Relaxed point defects in Al3InSb4 (I-42m)

Each is one defect in a periodic cell, named by the atoms that it adds and removes. Nearby atoms may have rearranged, and its site needn't be the most stable one. Unless it was free, the lattice is the bulk crystal's, which may come from another functional.

One interstitial H atom (Al18HIn6Sb24, charge +1), loosely relaxed in r2SCAN:
49
Lattice="3.1379 -9.4138 -6.2441 3.1379 9.4138 -6.2441 9.4138 -3.1379 6.2441" pbc="T T T"
Al 6.278 -3.121 -9.367
Al 9.448 -0.085 -9.255
Al 6.191 3.169 -9.251
Sb 4.592 -4.596 -7.876
Sb 7.886 -1.669 -7.784
Sb 4.602 1.612 -7.784
In 6.606 -5.951 -6.532
Al 3.138 -3.116 -6.191
Al 9.454 -3.125 -6.198
In 6.281 0.01 -6.197
In 12.553 0.001 -6.199
Al 9.419 3.136 -6.219
In 6.269 6.269 -6.211
H 5.557 -6.963 -5.144
Sb 14.182 -4.624 -4.608
Sb 4.647 -1.621 -4.589
Sb 10.928 -1.618 -4.579
Sb 7.93 1.633 -4.607
Sb 4.639 4.639 -4.597
Sb 7.973 -4.588 -4.523
Sb 4.439 -8.108 -4.388
Al 9.437 -6.311 -3.072
Al 6.25 -3.121 -3.07
Al 12.54 -3.145 -3.086
Al 3.112 -0.003 -3.112
Al 9.407 -0.001 -3.082
Al 6.302 3.141 -3.122
Al 12.541 3.133 -3.109
Al 9.403 6.266 -3.105
Sb 11.014 -11.033 -1.601
Sb 7.781 -7.788 -1.573
Sb 4.768 -4.776 -1.573
Sb 11.041 -4.775 -1.571
Sb 1.513 -1.527 -1.602
Sb 7.776 -1.506 -1.572
Sb 4.821 1.456 -1.636
Sb 11.045 1.506 -1.59
Sb 7.777 4.77 -1.583
Al 12.511 6.243 -0.058
In 9.405 -3.142 0.031
Al 12.529 0.012 0.04
In 9.425 3.143 0.011
Al 6.296 -0.002 0.052
Sb 11.048 -7.776 1.641
Sb 7.776 -4.771 1.64
Sb 4.769 -1.511 1.635
Sb 11.037 -1.505 1.637
Sb 7.8 1.516 1.641
Al 9.402 -0.024 3.132

One interstitial H atom (Al18HIn6Sb24, charge -1), loosely relaxed in r2SCAN:
49
Lattice="3.1379 -9.4138 -6.2441 3.1379 9.4138 -6.2441 9.4138 -3.1379 6.2441" pbc="T T T"
Al 6.296 -3.077 -9.35
Al 6.201 3.075 -9.339
Sb 4.697 -4.615 -7.854
Sb 7.875 -1.546 -7.834
Sb 4.452 1.787 -7.746
Al 9.37 -3.105 -6.261
In 6.144 0.074 -6.292
In 6.255 -6.313 -6.238
Al 9.378 3.094 -6.25
In 6.265 6.21 -6.222
Sb 4.666 -1.712 -4.653
Sb 10.924 -1.645 -4.655
Sb 4.595 -7.936 -4.641
Sb 7.927 -4.687 -4.65
Sb 14.167 -4.617 -4.648
Sb 7.857 1.599 -4.641
Sb 4.631 4.642 -4.558
Al 9.394 -0.026 -3.162
Al 12.542 3.093 -3.151
Al 6.27 -9.41 -3.149
Al 9.417 -6.324 -3.139
Al 6.286 -3.207 -3.146
Al 12.573 -3.095 -3.098
Al 3.177 -0.162 -3.08
Al 6.277 3.129 -3.111
Sb 11.206 -10.909 -1.799
Sb 11.063 -4.819 -1.662
Sb 10.948 1.543 -1.652
Sb 7.744 4.861 -1.664
Sb 7.778 -7.804 -1.613
Sb 4.749 -4.816 -1.634
Sb 1.478 -1.581 -1.578
Sb 7.772 -1.548 -1.637
Sb 4.75 1.473 -1.631
In 9.466 -9.503 -0.09
In 9.36 -3.266 -0.06
Al 12.527 -6.326 -0.011
Al 6.258 -0.031 -0.035
In 9.34 3.217 -0.043
Al 12.161 0.213 0.314
H 10.917 1.048 1.473
Sb 7.749 1.52 1.534
Sb 11.024 -7.832 1.591
Sb 7.733 -4.817 1.62
Sb 11.071 -1.816 1.602
Sb 4.764 -1.526 1.597
Al 9.837 0.276 2.654
Al 6.337 -3.074 3.137
Al 9.351 -3.106 6.161

One interstitial H atom (Al18HIn6Sb24, atomic moments summing to 0.4 μB), loosely relaxed in r2SCAN:
49
Lattice="3.1379 -9.4138 -6.2441 3.1379 9.4138 -6.2441 9.4138 -3.1379 6.2441" pbc="T T T"
Al 6.26 -3.153 -9.379
Al 9.487 -0.039 -9.267
Al 6.242 3.218 -9.26
Sb 4.621 -4.657 -7.869
Sb 7.892 -1.65 -7.853
Sb 4.629 1.618 -7.851
In 6.354 -6.198 -6.279
Al 9.441 -3.118 -6.252
Al 9.403 3.128 -6.259
Al 3.141 -3.142 -6.25
In 6.278 0 -6.237
In 12.594 -0.026 -6.219
In 6.219 6.301 -6.221
H 3.909 -8.561 -5.597
Sb 14.166 -4.659 -4.638
Sb 7.961 -4.596 -4.622
Sb 4.641 -1.638 -4.631
Sb 10.928 -1.625 -4.625
Sb 7.908 1.634 -4.628
Sb 4.617 4.624 -4.63
Sb 5.027 -7.525 -4.213
Al 12.532 3.09 -3.18
Al 9.354 6.252 -3.193
Al 9.409 -6.286 -3.122
Al 6.271 -3.143 -3.123
Al 12.545 -3.147 -3.134
Al 3.116 -0.015 -3.139
Al 9.405 -0.008 -3.124
Al 6.26 3.124 -3.131
Sb 10.961 -11.062 -1.703
Sb 1.481 -1.566 -1.687
Sb 7.834 -7.792 -1.552
Sb 11.047 -4.78 -1.617
Sb 7.77 -1.507 -1.613
Sb 4.752 1.488 -1.629
Sb 11.036 1.497 -1.621
Sb 7.766 4.76 -1.626
Sb 4.759 -4.71 -1.548
Al 12.393 6.144 -0.201
In 9.403 -3.152 -0.009
Al 6.258 -0.005 -0.01
Al 12.53 -0.017 -0.008
In 9.395 3.123 -0.007
Sb 11.073 -7.803 1.606
Sb 7.764 -4.788 1.595
Sb 4.729 -1.491 1.593
Sb 11.028 -1.517 1.608
Sb 7.761 1.494 1.608
Al 9.39 -0.021 3.105
